Relaxed structures: amorphous SiO2/HfO2 with an oxide layer of 75% Cs and 25% Mo

Each slab has the added oxide between SiO2 below and HfO2 above. Learned potentials melted, quenched and relaxed it. DFT then relaxed only its middle, for up to 12 steps.

A slab (Cs6Hf24Mo2O105Si24), relaxed in r2SCAN:
161
Lattice="10.5 0 0 0 10.5 0 0 0 31" pbc="T T F"
O 5.676 0.878 5.354
O 5.989 3.707 5.486
O 4.788 8.552 5.57
O 7.83 5.786 5.761
O 5.156 6.067 6.117
Si 5.959 2.256 6.236
O -0.001 6.681 6.209
O 2.629 6.923 6.248
Si 5.198 10.013 6.173
Si 6.423 5.077 6.262
Si 4.192 7.309 6.476
O 2.158 2.069 6.63
O 1.403 4.589 6.625
Si 8.938 6.659 6.616
O 8.448 8.192 6.609
O 8.978 0.225 6.844
O 3.774 10.405 6.842
O 7.445 2.252 6.859
Si 1.363 6.176 6.949
O 10.113 2.678 7.152
O 6.44 9.789 7.194
O 4.737 2.256 7.336
Si 1.163 3.161 7.312
Si 3.377 1.341 7.426
Si 8.029 9.513 7.402
Si 8.837 1.728 7.457
O 6.666 4.734 7.856
O 8.926 6.031 8.127
O 4.245 7.67 8.073
Cs 1.198 9.274 8.256
O 1.363 6.406 8.576
O 6.693 7.176 8.697
Si 7.486 5.762 8.81
O 2.813 1.052 8.923
O 1.645 3.34 8.868
O 8.263 9.516 9.012
O 8.643 1.626 9.064
Si 5.213 7.354 9.314
O 4.791 5.82 9.796
Si 8.797 0.267 9.924
Si 2.555 2.441 9.872
O 3.927 3.294 10.07
O 7.733 5.146 10.243
Si 1.116 6.085 10.172
O 10.385 0.101 10.351
O 10.318 5.2 10.487
O 5.254 8.248 10.639
Si 3.923 4.815 10.719
O 2.399 5.323 10.682
O 0.998 7.562 10.879
O 1.887 2.072 11.243
Si 8.914 5.556 11.291
O 8.334 0.372 11.482
O 9.031 7.19 11.457
Si 9.932 0.189 11.971
Si 10.407 7.747 12.108
Cs 5.228 1.068 12.193
O 4.235 4.658 12.28
Si 5.623 7.795 12.29
O 6.575 6.472 12.396
O 10.246 9.268 12.617
O 8.81 4.763 12.65
O 0.008 1.375 12.845
O 4.128 7.226 12.817
Si 1.584 1.98 12.883
O 6.568 3.59 12.9
O 6.064 9.075 13.073
O 0.375 6.889 13.367
O 1.384 3.478 13.46
Si 4.136 5.758 13.5
O 2.604 1.051 13.597
Mo 7.148 4.932 13.769
O 2.825 5.476 14.407
O 5.397 5.583 14.507
O 8.502 6.453 14.607
Si 10.08 6.451 14.734
Si 1.74 4.313 14.831
O 0.337 5.106 15.226
O 7.441 4.171 15.298
Cs 6.764 8.397 15.694
O 10.462 7.648 15.832
Cs 9.639 2.439 15.964
O 2.181 3.399 16.04
Cs 2.952 0.551 16.306
O 0.013 10.192 16.908
Cs 4.479 4.93 17.157
Mo 10.492 8.558 17.43
O 1.635 8.032 17.952
O 8.83 8.054 17.956
O 10.487 9.108 19.613
O 3.443 1.318 19.703
O 6.943 1.314 19.734
O 10.428 1.346 19.706
O 3.526 6.542 19.704
O 6.852 6.549 19.702
O 3.461 3.763 19.782
O 6.913 3.759 19.768
O 10.428 3.79 19.796
O 10.443 6.627 19.781
O 3.533 9.03 19.817
O 6.847 9.027 19.805
Hf 1.761 7.724 20.036
Hf 8.609 7.714 20.018
Hf 1.678 2.501 20.154
Hf 5.197 2.458 20.194
Hf 8.688 2.488 20.184
Hf 5.191 7.739 20.231
Hf 10.438 5.198 21.248
Hf 10.443 10.381 21.211
Hf 6.927 5.147 21.253
Hf 3.448 5.15 21.267
Hf 3.431 10.403 21.263
Hf 6.951 10.392 21.265
O 1.677 1.036 21.524
O 8.648 6.247 21.477
O 1.73 6.251 21.49
O 5.188 1.02 21.566
O 8.706 1.027 21.551
O 5.19 6.274 21.619
O 1.701 3.74 21.732
O 5.192 3.738 21.743
O 8.667 3.742 21.743
O 1.666 9.011 21.678
O 8.723 9.004 21.655
O 5.196 9.02 21.79
O 3.441 4.904 23.407
O 6.938 4.907 23.406
O 10.432 4.908 23.407
O 3.44 10.154 23.407
O 6.94 10.158 23.408
O 10.432 10.159 23.409
O 3.444 2.378 23.599
O 6.945 2.381 23.604
O 10.444 2.383 23.604
O 3.445 7.629 23.6
O 6.945 7.631 23.605
O 10.443 7.633 23.604
Hf 1.694 3.495 23.891
Hf 5.194 3.496 23.891
Hf 8.693 3.498 23.894
Hf 1.695 8.745 23.892
Hf 5.196 8.745 23.892
Hf 8.693 8.748 23.896
Hf 3.444 0.909 24.991
Hf 6.944 0.91 24.994
Hf 10.443 0.912 24.993
Hf 3.445 6.158 24.989
Hf 6.945 6.158 24.993
Hf 10.443 6.161 24.992
O 1.697 2.057 25.417
O 5.192 2.057 25.418
O 8.695 2.06 25.419
O 1.691 4.866 25.359
O 5.194 4.865 25.363
O 8.689 4.868 25.366
O 1.697 7.306 25.417
O 5.194 7.307 25.418
O 8.696 7.31 25.42
O 1.691 10.116 25.361
O 5.195 10.116 25.364
O 8.69 10.119 25.368

A slab (Cs6Hf24Mo2O105Si24), relaxed in r2SCAN:
161
Lattice="10.5 0 0 0 10.5 0 0 0 31" pbc="T T F"
O 1.223 1.496 5.515
O 0.797 4.043 5.508
O 8.543 4.627 5.484
O 10.306 6.548 5.506
O 5.775 4.204 5.745
O 3.434 2.932 5.8
O 0.224 9.252 5.844
Si 10.056 5 5.989
Si 1.808 2.898 6.124
Si 1.114 0.074 6.296
Si 7.151 4.893 6.308
O 6.842 6.506 6.34
O 2.092 7.518 6.336
O 2.669 10.062 6.35
Si 0.482 7.724 6.388
O 4.549 8.046 6.646
Si 4.738 3.371 6.702
Si 3.081 8.616 6.984
Si 5.918 7.465 7.277
O 5.706 2.26 7.473
O 10.038 4.964 7.62
O 0.391 0.531 7.665
O 8.363 1.619 7.85
O 1.788 3.089 7.762
O 7.397 4.171 7.755
O 6.677 8.809 7.759
O 4.088 4.281 7.899
O 0.072 7.45 7.964
Si 7.131 2.637 8.239
Si 9.507 0.617 8.472
O 2.691 8.867 8.549
Si 2.647 4.184 8.634
O 1.87 5.605 8.624
Si 0.286 5.98 8.644
O 5.611 6.534 8.569
O 8.942 9.605 8.577
Si 7.537 9.067 9.105
O 7.127 2.689 9.84
O 7.673 7.633 9.847
O 9.954 1.105 9.91
Si 6.366 6.665 10.027
O 10.145 5.817 10.104
Si 2.77 9.17 10.098
O 2.733 3.747 10.199
O 6.751 10.016 10.186
O 4.103 10.09 10.309
O 1.48 9.886 10.717
O 6.892 5.364 10.784
O 2.842 7.733 10.833
O 9.971 3.334 11.13
O 5.375 7.421 11.066
Si 5.452 10.402 11.105
Si 9.875 1.748 11.355
Si 7.07 2.273 11.383
Si 10.233 4.897 11.439
O 5.683 1.454 11.513
Si 2.669 4.235 11.787
Si 3.953 7.049 11.761
O 8.356 1.394 11.884
O 3.763 5.484 11.892
O 1.212 5.018 12.055
O 0.497 1.144 12.336
Si 1.224 10.14 12.321
O 7.033 3.481 12.447
Si 7.343 5.095 12.351
O 9.004 5.346 12.414
O 5.354 9.749 12.6
O 2.997 3.215 12.918
O 2.768 10.278 12.958
Cs 8.179 8.5 13.096
O 3.834 7.777 13.226
O 0.385 9.15 13.184
Si 4.01 9.38 13.48
O 6.698 5.848 13.56
Cs 4.998 2.16 14.418
O 4.269 9.714 15.02
Cs 3.665 5.555 15.122
Cs 0.828 0.597 15.524
Cs 8.355 4.71 15.747
O 8.676 1.761 16.169
O 6.774 10.261 16.502
O 1.242 3.78 16.811
O 5.215 7.509 16.836
Hf 4.84 9.378 16.949
Mo 7.851 0.878 17.404
O 2.527 1.539 17.669
O 6.65 2.261 17.759
O 3.953 3.804 17.863
O 3.136 9.544 17.891
O 9.317 0.038 18.071
Mo 2.251 3.274 18.11
O 6.278 5.2 18.066
Hf 5.874 7.055 18.689
O 5.791 9.206 18.797
Hf 5.84 3.592 19.001
O 1.867 4.814 19.284
Cs 0.081 7.155 19.274
Hf 2.627 0.234 19.398
O 7.582 0.745 19.627
O 1.593 2.26 19.747
O 7.555 7.144 19.677
O 4.474 1.523 19.801
O 0.854 10.063 19.809
O 4.338 6.816 19.958
Hf 9.504 0.111 20.28
Hf 5.842 0.053 20.386
O 7.244 3.812 20.43
O 4.639 4.062 20.624
Hf 3.072 5.291 20.738
O 3.816 9.628 20.71
O 9.055 9.017 21.165
O 9.996 3.894 21.268
Hf 0.897 2.588 21.647
Hf 7.699 7.643 21.589
Hf 4.117 2.407 21.698
Hf 4.381 7.974 21.704
O 6.168 9.056 21.665
O 9.813 1.256 21.902
O 2.496 3.853 21.987
Hf 8.272 4.213 21.969
O 2.519 1.248 22.082
O 5.793 1.318 22.086
O 8.977 6.13 22.071
O 2.721 6.738 22.053
O 5.96 6.55 22.164
O 0.747 2.559 23.766
O 4.253 2.556 23.761
O 7.758 2.556 23.761
O 0.756 7.811 23.775
O 4.262 7.811 23.766
O 7.757 7.809 23.77
O 0.752 0.031 23.967
O 4.253 0.03 23.96
O 7.756 0.028 23.962
O 0.754 5.285 23.964
O 4.257 5.282 23.951
O 7.756 5.281 23.96
Hf 2.503 1.148 24.249
Hf 6.005 1.144 24.243
Hf 9.502 1.148 24.25
Hf 6.007 6.4 24.248
Hf 2.507 6.401 24.25
Hf 9.504 6.401 24.256
Hf 4.255 3.813 25.342
Hf 7.753 3.808 25.347
Hf 0.753 3.813 25.35
Hf 0.754 9.064 25.36
Hf 4.255 9.062 25.353
Hf 7.754 9.061 25.356
O 2.502 2.521 25.717
O 6.005 2.517 25.712
O 9.5 2.518 25.723
O 2.513 7.769 25.725
O 6.006 7.766 25.726
O 9.503 7.768 25.732
O 2.508 4.961 25.772
O 6.002 4.959 25.773
O 9.502 4.96 25.78
O 2.504 10.212 25.78
O 6.004 10.21 25.776
O 9.502 10.212 25.784

A slab (Cs6Hf24Mo2O105Si24), relaxed in r2SCAN:
161
Lattice="10.5 0 0 0 10.5 0 0 0 31" pbc="T T F"
O 4.267 8.167 5.421
O 4.216 2.88 5.549
O 5.078 5.465 5.475
O 3.462 0.288 5.664
O 1.594 2.156 5.943
O 9.48 2.924 5.861
O 6.843 3.628 5.914
Si 5.203 6.975 6.1
O 1.657 8.867 6.06
Si 3.172 1.799 6.22
Si 5.261 3.991 6.175
O 6.788 7.422 6.203
Si 3.259 9.254 6.171
O 10.28 0.239 6.296
O 8.656 5.58 6.384
O 9.494 8.159 6.432
Si 0.085 1.847 6.492
Si 8.335 3.964 6.488
Si 0.212 9.227 6.783
Si 8.275 7.118 6.864
O 4.516 6.729 7.54
O 3.715 9.208 7.742
O 3.427 1.845 7.831
O 4.916 3.97 7.787
O 0.013 2.103 8.094
O 8.313 3.641 8.069
O 0.502 9.185 8.402
O 8.092 7.309 8.485
Si 3.869 7.798 8.54
Si 4.4 2.756 8.76
Si 9.313 2.744 8.962
O 2.362 7.375 8.967
O 5.733 1.923 9.155
O 8.398 1.523 9.537
Si 1.042 8.129 9.51
O 10.366 7.026 9.766
Si 8.773 7.252 9.941
O 4.776 7.796 9.874
O 9.988 3.716 10.069
Si 6.935 1.788 10.184
O 3.6 3.016 10.16
O 8.1 6.03 10.787
O 3.344 0.396 10.856
O 8.514 8.587 10.872
O 1.325 8.909 10.886
O 7.153 3.165 11.041
O 6.561 0.621 11.224
Si 2.895 1.947 11.215
O 1.308 2.348 11.293
Si 4.489 7.455 11.434
Si 0.275 3.579 11.482
O 3.276 6.389 11.592
O 1.045 4.896 12.021
O 5.832 6.713 12.068
Si 7.349 6.19 12.208
O 4.248 8.828 12.214
O 9.504 3.209 12.52
Si 7.863 3.273 12.487
Si 8.656 8.781 12.496
Si 1.18 8.868 12.502
Si 3.696 10.461 12.468
O 3.398 1.751 12.745
Si 2.156 5.951 12.725
Si 6.61 0.561 12.837
O 10.138 9.28 12.88
O 7.428 4.767 13.029
O 1.296 7.338 13.008
O 8.189 7.303 13.096
O 2.239 9.916 13.17
O 7.651 9.858 13.173
O 5.149 0.216 13.412
O 7.263 2.011 13.368
O 2.76 5.456 14.082
Cs 5.625 7.722 15.008
Cs 3.933 3.152 15.239
Cs 9.758 5.184 15.19
O 10.055 8.253 15.716
Cs 9.649 1.271 15.938
O 7.595 9.574 16.375
Cs 2.088 6.969 16.602
O 1.588 4.018 16.822
O 7.936 6.853 16.902
Mo 8.769 8.378 16.896
O 7.517 3.218 17.111
O 5.705 5.189 17.628
O 5.009 2.561 18.167
Mo 6.361 3.748 18.278
O 10.188 5.536 18.529
O 9.575 8.936 18.455
Hf 0.94 3.997 18.552
Cs 4.712 9.203 18.556
O 10.254 2.43 18.674
O 7.773 3.912 19.84
O 5.908 0.808 19.899
O 3.002 0.711 19.974
O 2.556 3.963 19.959
O 2.654 7.048 19.98
O 5.382 6.997 20.065
O 7.966 7.435 20.101
Hf 4.451 2.051 20.242
O 5.269 4.024 20.172
Hf 9.125 5.746 20.208
O 8.577 0.401 20.349
Hf 9.369 2.255 20.452
Hf 9.338 8.965 20.479
Hf 4.077 5.678 20.576
O 10.352 4.199 20.896
O 0.714 9.444 20.984
O 10.343 7.09 21.065
O 0.525 1.851 21.491
Hf 1.986 0.37 21.613
Hf 6.83 0.389 21.638
Hf 1.715 7.599 21.59
Hf 6.559 7.434 21.655
O 5.754 9.232 21.691
Hf 1.595 3.707 21.757
Hf 6.64 3.958 21.795
O 5.607 2.155 21.957
O 2.986 2.235 22.132
O 8.143 2.354 22.13
O 2.604 5.617 22.14
O 8.042 5.565 22.062
O 5.394 5.635 22.169
O 2.905 9.146 22.216
O 8.234 9.113 22.184
O 1.702 0.419 23.822
O 6.952 0.416 23.823
O 1.702 3.917 23.824
O 6.95 3.918 23.824
O 1.702 7.418 23.821
O 6.952 7.414 23.822
O 4.23 0.418 24.023
O 9.482 0.415 24.022
O 4.23 3.921 24.022
O 9.48 3.913 24.023
O 4.231 7.419 24.02
O 9.48 7.416 24.02
Hf 3.119 2.169 24.307
Hf 8.369 2.164 24.308
Hf 3.119 5.67 24.307
Hf 8.37 5.665 24.307
Hf 3.119 9.167 24.307
Hf 8.37 9.166 24.307
Hf 0.458 0.414 25.41
Hf 5.705 0.417 25.409
Hf 0.456 3.913 25.41
Hf 5.704 3.918 25.41
Hf 0.455 7.414 25.408
Hf 5.707 7.416 25.409
O 1.753 2.166 25.78
O 4.559 2.17 25.835
O 7 2.166 25.779
O 9.812 2.163 25.835
O 1.753 5.668 25.781
O 4.562 5.67 25.834
O 7.004 5.669 25.781
O 9.813 5.664 25.832
O 1.753 9.166 25.78
O 4.561 9.167 25.834
O 7.002 9.169 25.779
O 9.812 9.164 25.834

A slab (Cs6Hf24Mo2O105Si24), relaxed in r2SCAN:
161
Lattice="10.5 0 0 0 10.5 0 0 0 30" pbc="T T F"
O 6.141 0.869 5.011
O 4.824 8.987 5.132
O 6.362 3.542 5.238
O 5.346 5.989 5.189
O 8.602 1.873 5.298
O 3.577 0.885 5.631
Si 7.016 2.098 5.638
Si 4.957 0.007 5.739
O 0.947 1.643 5.772
O 10.083 3.88 5.761
O 9.335 6.486 5.822
Si 5.143 7.518 5.799
O 1.465 5.712 5.865
Si 9.977 2.309 6.107
Si 5.979 4.816 6.167
Si 10.425 5.354 6.317
O 6.708 7.78 6.279
O 1.809 9.721 6.424
Si 2.174 0.802 6.452
Si 7.979 6.825 6.697
O 3.753 7.246 6.662
O 7.331 5.355 6.886
Si 2.366 6.455 7.016
O 6.782 2.084 7.25
O 5.356 10.391 7.337
O 5.014 4.557 7.448
O 1.222 7.476 7.561
O 9.706 1.882 7.653
Si 1.21 9.049 7.771
O 10.347 5.186 7.933
O 2.41 1.189 8.048
O 8.545 7.534 8.017
O 10.334 9.829 8.046
Si 6.513 0.741 8.108
O 2.702 5.34 8.143
O 7.905 10.429 8.126
Si 9.359 0.531 8.487
Si 4.13 4.897 8.764
O 2.046 9.473 9.178
Si 2.242 0.578 9.509
Si 10.403 5.078 9.524
O 6.246 1.133 9.648
Si 8.353 7.116 9.557
O 4.017 3.528 9.651
O 4.559 6.123 9.703
O 0.263 3.571 9.962
O 8.929 5.642 9.951
O 6.822 7.207 9.958
O 9.243 0.799 10.054
O 3.614 0.932 10.308
O 1.162 1.303 10.435
O 0.915 6.072 10.4
O 9.206 8.237 10.374
Si 5.726 6.349 10.832
Si 3.836 2.476 10.864
Si 6.259 1.004 11.257
Si 0.863 2.853 11.329
O 6.191 5.043 11.523
Si 9.27 0.854 11.642
O 2.514 2.944 11.732
O 5.9 9.987 11.683
O 5.193 2.16 11.753
O 5.234 7.514 11.919
O 7.712 1.274 11.993
Si 0.727 5.922 12.01
Si 9.234 8.353 11.971
O 10.233 2.003 12.272
O 0.455 4.372 12.329
O 9.712 9.895 12.306
Cs 2.799 9.364 12.467
O 10.208 7.151 12.55
O 7.763 8.167 12.605
Si 6.196 8.649 12.576
O 2.082 6.341 12.894
Cs 7.119 3.829 13.552
O 5.775 8.915 14.082
O 5.292 1.007 14.516
Mo 2.402 5.915 14.684
O 3.963 5.233 14.897
O 1.267 4.777 15.288
Mo 5.935 10.272 15.545
O 7.685 10.376 15.582
O 2.226 7.406 15.684
Cs 10.033 2.025 15.898
Cs 3.388 2.471 16.205
O 4.868 8.78 16.326
Cs 9.575 8.275 16.388
O 5.511 0.598 17.124
O 2.006 10.239 17.116
Hf 3.174 8.648 17.187
Cs 5.488 5.537 17.532
O 3.157 7.146 18.604
O 3.233 4.269 18.67
O 0.213 4.446 18.846
O 7.628 6.854 18.766
O 0.127 1.656 18.864
O 0.23 6.984 18.948
O 3.826 9.574 18.874
O 7.256 9.644 18.902
O 0.025 9.683 18.938
O 3.645 1.573 19.001
O 7.261 1.701 18.987
Hf 1.873 0.365 19.158
Hf 5.496 0.375 19.21
Hf 1.887 5.553 19.321
Hf 9.134 5.779 19.372
Hf 8.883 0.309 19.457
O 5.484 4.042 20.155
Hf 3.671 3.097 20.33
Hf 0.186 2.984 20.413
O 8.719 4.098 20.368
Hf 7.125 8.165 20.395
Hf 7.039 2.959 20.538
Hf 3.775 8.159 20.455
Hf 0.232 8.343 20.495
O 1.977 9.413 20.573
O 5.479 9.408 20.658
O 1.825 1.648 20.849
O 1.888 4.18 20.815
O 8.89 9.347 20.827
O 5.433 1.589 20.925
O 1.986 6.882 20.937
O 5.412 6.94 20.851
O 9.009 1.616 20.976
O 9.023 6.849 20.983
O 0.183 2.785 22.59
O 3.677 2.787 22.588
O 7.185 2.784 22.587
O 0.182 8.034 22.585
O 3.677 8.037 22.584
O 7.185 8.035 22.582
O 0.186 0.258 22.779
O 3.685 0.262 22.779
O 7.186 0.26 22.78
O 0.188 5.507 22.78
O 3.685 5.511 22.779
O 7.187 5.508 22.774
Hf 1.935 1.379 23.072
Hf 5.436 1.377 23.071
Hf 8.937 1.376 23.072
Hf 1.935 6.628 23.071
Hf 5.437 6.626 23.066
Hf 8.938 6.625 23.067
Hf 0.186 4.041 24.173
Hf 3.685 4.044 24.171
Hf 7.187 4.043 24.167
Hf 0.185 9.29 24.169
Hf 3.684 9.293 24.169
Hf 7.186 9.289 24.167
O 8.936 2.749 24.542
O 1.934 2.751 24.544
O 5.434 2.752 24.539
O 1.933 8.001 24.54
O 5.435 8 24.534
O 8.935 7.998 24.537
O 1.938 5.194 24.601
O 5.438 5.192 24.594
O 8.935 5.192 24.596
O 1.936 10.443 24.598
O 5.435 10.441 24.597
O 8.936 10.439 24.599

A slab (Cs6Hf24Mo2O105Si24), relaxed in r2SCAN:
161
Lattice="10.5 0 0 0 10.5 0 0 0 30" pbc="T T F"
O 1.266 4.502 5.004
O 0.423 7.21 5.112
O 9.204 5.132 5.181
O 2.024 1.841 5.329
O 6.231 4.824 5.369
O 7.524 7.031 5.437
O 1.295 9.807 5.397
O 6.347 9.361 5.518
Si 0.225 5.643 5.568
O 9.134 9.117 5.552
O 3.734 3.728 5.713
Si 2.143 3.384 5.833
Si 7.704 5.474 5.775
Si 0.193 8.676 5.837
O 3.873 10.435 5.921
Si 7.675 8.526 5.999
Si 2.305 0.413 6.063
Si 4.957 4.532 6.397
Si 5.14 9.681 6.594
O 4.251 5.845 7.035
O 0.579 5.734 7.162
O 7.866 5.01 7.324
O 4.654 8.32 7.333
O 1.551 3.405 7.375
O 0.396 8.59 7.429
O 2.048 0.667 7.646
O 5.615 3.677 7.614
O 7.579 8.41 7.624
O 5.914 10.472 7.795
O 7.849 2.363 8.063
Si 7.139 3.821 8.143
Si 4.088 7.032 8.123
Si 1.022 4.642 8.286
O 2.556 7.418 8.473
Si 7.001 9.549 8.619
Si 1.189 8.236 8.777
O 10.365 1.408 8.942
O 8.284 10.448 8.996
Si 1.334 0.696 9.107
Si 8.741 1.474 9.15
O 10.208 4.646 9.272
O 2.231 4.937 9.333
O 4.886 6.611 9.445
O 0.098 7.348 9.585
O 1.314 9.623 9.593
O 7.114 4.249 9.686
O 6.376 8.901 9.922
O 2.136 1.376 10.329
Si 10.148 5.961 10.276
O 8.443 1.883 10.685
O 8.646 6.118 10.833
Si 2.171 5.018 10.981
Si 7.468 5.005 11.04
Si 4.831 6.529 11.065
O 0.795 5.771 11.392
O 3.468 5.798 11.492
Si 6.027 9.134 11.515
O 2.03 3.581 11.601
O 6.127 5.699 11.587
O 5.164 10.49 11.632
Si 2.352 2.039 11.817
O 4.889 7.951 11.791
Cs 9.951 9.377 12.089
Si 8.031 2.359 12.183
O 8.027 3.994 12.166
O 3.852 1.976 12.356
O 7.29 9.067 12.424
O 6.551 1.946 12.649
Si 5.143 1.073 12.85
O 1.261 1.442 12.897
O 9.159 1.847 13.227
O 0.154 6.618 13.849
O 0.357 3.729 13.942
Si 0.142 2.147 13.952
Cs 7.765 6.902 14.028
O 4.97 0.58 14.331
O 2.61 5.176 14.318
Cs 2.378 9.337 14.658
Mo 0.983 5.442 14.821
O 0.156 1.359 15.369
Cs 7.378 2.56 15.76
O 1.542 6.708 16.177
O 0.088 4.567 16.258
O 6.955 5.534 16.43
O 8.316 10.397 16.553
O 9.163 7.157 16.675
Cs 5.58 9.869 16.832
Cs 4.062 4.539 16.911
Hf 9.962 0.362 17.185
O 0.664 9.239 17.238
Mo 7.934 6.349 17.606
Hf 0.783 7.409 17.896
Hf 0.416 3.75 18.004
O 9.518 2.239 18.132
O 1.971 2.588 18.251
O 6.781 7.585 18.307
O 8.881 5.025 18.441
O 1.501 5.385 18.572
O 2.345 7.622 19.241
O 9.525 0.031 19.314
O 2.497 0.145 19.334
O 9.628 7.374 19.314
O 5.932 2.035 19.389
O 5.94 5.332 19.369
Hf 2.471 1.982 20.092
O 0.029 3.747 20.057
O 4.787 9.085 20.054
Hf 9.342 2.018 20.178
Hf 6.017 7.366 20.219
O 3.552 3.844 20.274
Hf 2.501 5.628 20.337
Hf 5.96 3.731 20.445
Hf 5.961 0.238 20.504
Hf 9.367 5.391 20.469
O 7.262 9.043 20.549
Hf 9.37 9.032 20.549
Hf 2.626 9.169 20.521
O 7.983 3.693 20.611
O 0.699 1.508 20.989
O 7.716 6.499 21.034
O 4.166 6.64 20.99
O 7.739 1.105 21.07
O 4.18 1.154 21.07
O 0.696 6.135 21.067
O 0.748 8.944 21.055
O 2.446 5.093 22.613
O 5.949 5.085 22.616
O 9.445 5.088 22.613
O 2.441 10.339 22.612
O 5.947 10.336 22.618
O 9.437 10.339 22.616
O 2.446 2.363 22.814
O 5.946 2.36 22.821
O 9.444 2.364 22.816
O 2.444 7.616 22.798
O 5.943 7.609 22.806
O 9.441 7.613 22.802
Hf 0.693 1.249 23.102
Hf 4.194 1.249 23.108
Hf 7.695 1.246 23.109
Hf 0.692 6.498 23.09
Hf 4.191 6.496 23.096
Hf 7.693 6.494 23.096
Hf 2.446 3.835 24.198
Hf 5.947 3.831 24.203
Hf 9.447 3.834 24.2
Hf 2.442 9.079 24.192
Hf 5.944 9.077 24.196
Hf 9.442 9.078 24.195
O 0.697 2.683 24.629
O 4.195 2.683 24.635
O 7.697 2.681 24.637
O 0.695 5.124 24.564
O 4.193 5.122 24.568
O 7.698 5.122 24.571
O 0.694 7.928 24.618
O 4.19 7.927 24.622
O 7.692 7.925 24.623
O 0.689 10.368 24.567
O 4.188 10.367 24.57
O 7.691 10.366 24.576

A slab (Cs6Hf24Mo2O105Si24), relaxed in r2SCAN:
161
Lattice="10.5 0 0 0 10.5 0 0 0 31" pbc="T T F"
O 4.432 2.27 5.41
O 1.666 3.479 5.527
O 6.175 0.134 5.696
O 7.003 2.709 5.828
O 9.395 3.806 5.754
Si 5.783 1.675 6.137
Si 3.135 2.977 6.143
O 8.606 9.774 6.079
O 7.207 5.324 6.37
O 6.801 7.912 6.352
O 0.163 8.031 6.402
Si 0.353 3.848 6.478
Si 7.929 3.869 6.481
Si 7.053 9.508 6.522
O 0.58 0.2 6.636
O 3.737 4.37 6.708
Si 10.016 9.482 6.819
O 2.503 6.864 6.855
O 2.725 1.775 7.149
O 0.433 5.36 7.095
Si 6.63 6.561 7.257
Si 0.928 6.899 7.308
Si 3.577 5.791 7.454
O 5.041 6.431 7.546
Si 1.262 1.297 7.638
O 0.365 2.667 7.625
O 5.627 1.62 7.772
O 8.175 3.65 8.067
O 6.676 9.743 8.095
O 9.646 9.429 8.387
O 7.392 6.573 8.702
Si 6.426 0.661 8.829
O 2.892 5.455 8.886
O 0.65 7.372 8.863
O 1.536 0.612 9.067
O 7.923 1.244 9.092
Si 8.235 2.821 9.488
Si 10.199 8.505 9.587
O 5.73 0.164 10.168
O 9.653 3.294 10.175
Si 7.786 6.777 10.237
Si 2.46 5.266 10.43
O 8.866 7.995 10.369
Si 1.702 0.009 10.53
O 7.078 3.036 10.629
O 0.843 5.489 10.694
O 0.556 9.351 10.694
O 3.157 9.816 10.688
O 8.646 5.544 10.831
O 2.56 3.747 10.948
O 4.033 1.712 11.041
O 6.355 7.046 10.984
Si 9.987 4.633 11.071
Si 4.508 0.156 11.233
O 3.516 6.285 11.208
O 1.564 1.242 11.6
O 5.472 4.699 11.611
Si 2.761 2.37 11.748
Si 5.102 6.248 11.703
Si 6.492 3.533 12.069
Cs 7.777 9.911 12.559
O 4.893 10.111 12.64
O 10.149 4.235 12.653
O 9.046 1.763 13.012
O 5.655 2.522 13.021
O 7.652 4.101 13.05
O 5.103 6.839 13.205
O 3.012 2.651 13.32
Si 9.012 3.253 13.419
Cs 2.68 8.816 13.68
Si 4.467 2.875 14.114
O 4.479 4.53 14.315
Si 4.903 6.07 14.638
O 9.225 3.421 15.114
Cs 1.431 4.838 15.064
O 7.821 8.508 15.19
O 6.413 5.955 15.354
O 4.484 2.16 15.508
O 3.837 6.796 15.538
O 9.386 6.302 15.861
O 9.028 0.703 15.975
Mo 7.811 7.003 16.027
Mo 9.126 2.288 16.601
Cs 5.863 10.409 16.586
Cs 0.839 9.877 17.223
Cs 4.394 4.449 17.377
O 0.138 2.335 17.529
O 7.687 2.458 17.631
O 7.467 7.343 17.734
O 9.371 8.631 19.534
O 2.276 0.88 19.585
O 5.692 0.887 19.599
O 9.287 0.89 19.576
O 5.711 3.346 19.626
O 2.325 3.361 19.551
O 9.253 3.382 19.642
O 5.666 6.131 19.635
O 2.264 6.152 19.63
O 2.232 8.617 19.558
O 5.689 8.613 19.565
O 9.316 6.163 19.679
Hf 0.502 2.24 19.883
Hf 7.509 2.231 19.891
Hf 7.524 7.436 19.858
Hf 3.999 7.457 20.043
Hf 3.998 2.172 20.071
Hf 0.508 7.423 20.074
Hf 2.265 4.765 21.119
Hf 5.763 4.787 21.137
Hf 9.247 4.775 21.132
Hf 2.235 10.041 21.117
Hf 5.775 10.021 21.088
Hf 9.267 10.055 21.078
O 0.536 3.659 21.341
O 7.529 8.916 21.266
O 7.491 3.655 21.369
O 0.516 8.9 21.445
O 3.986 8.916 21.417
O 0.52 0.95 21.532
O 7.508 0.936 21.53
O 3.999 3.649 21.452
O 7.485 6.185 21.54
O 3.983 0.915 21.611
O 0.534 6.164 21.628
O 3.99 6.188 21.61
O 2.255 5.027 23.262
O 5.754 5.029 23.26
O 9.263 5.028 23.262
O 2.256 10.277 23.261
O 5.757 10.281 23.261
O 9.263 10.277 23.262
O 2.255 2.305 23.457
O 5.752 2.308 23.454
O 9.253 2.305 23.459
O 2.252 7.555 23.46
O 5.752 7.557 23.457
O 9.249 7.554 23.459
Hf 0.504 1.192 23.744
Hf 4.003 1.194 23.744
Hf 7.502 1.195 23.745
Hf 0.501 6.442 23.747
Hf 4.001 6.444 23.746
Hf 7.5 6.444 23.747
Hf 2.255 3.779 24.846
Hf 5.752 3.779 24.845
Hf 9.256 3.779 24.846
Hf 2.253 9.029 24.846
Hf 5.752 9.03 24.846
Hf 9.253 9.028 24.846
O 0.505 5.073 25.221
O 4.003 5.075 25.219
O 7.504 5.073 25.216
O 0.504 10.322 25.219
O 4.002 10.324 25.217
O 7.504 10.324 25.216
O 0.504 2.632 25.268
O 4.005 2.633 25.271
O 7.501 2.634 25.27
O 0.5 7.882 25.271
O 4.003 7.884 25.272
O 7.498 7.883 25.274
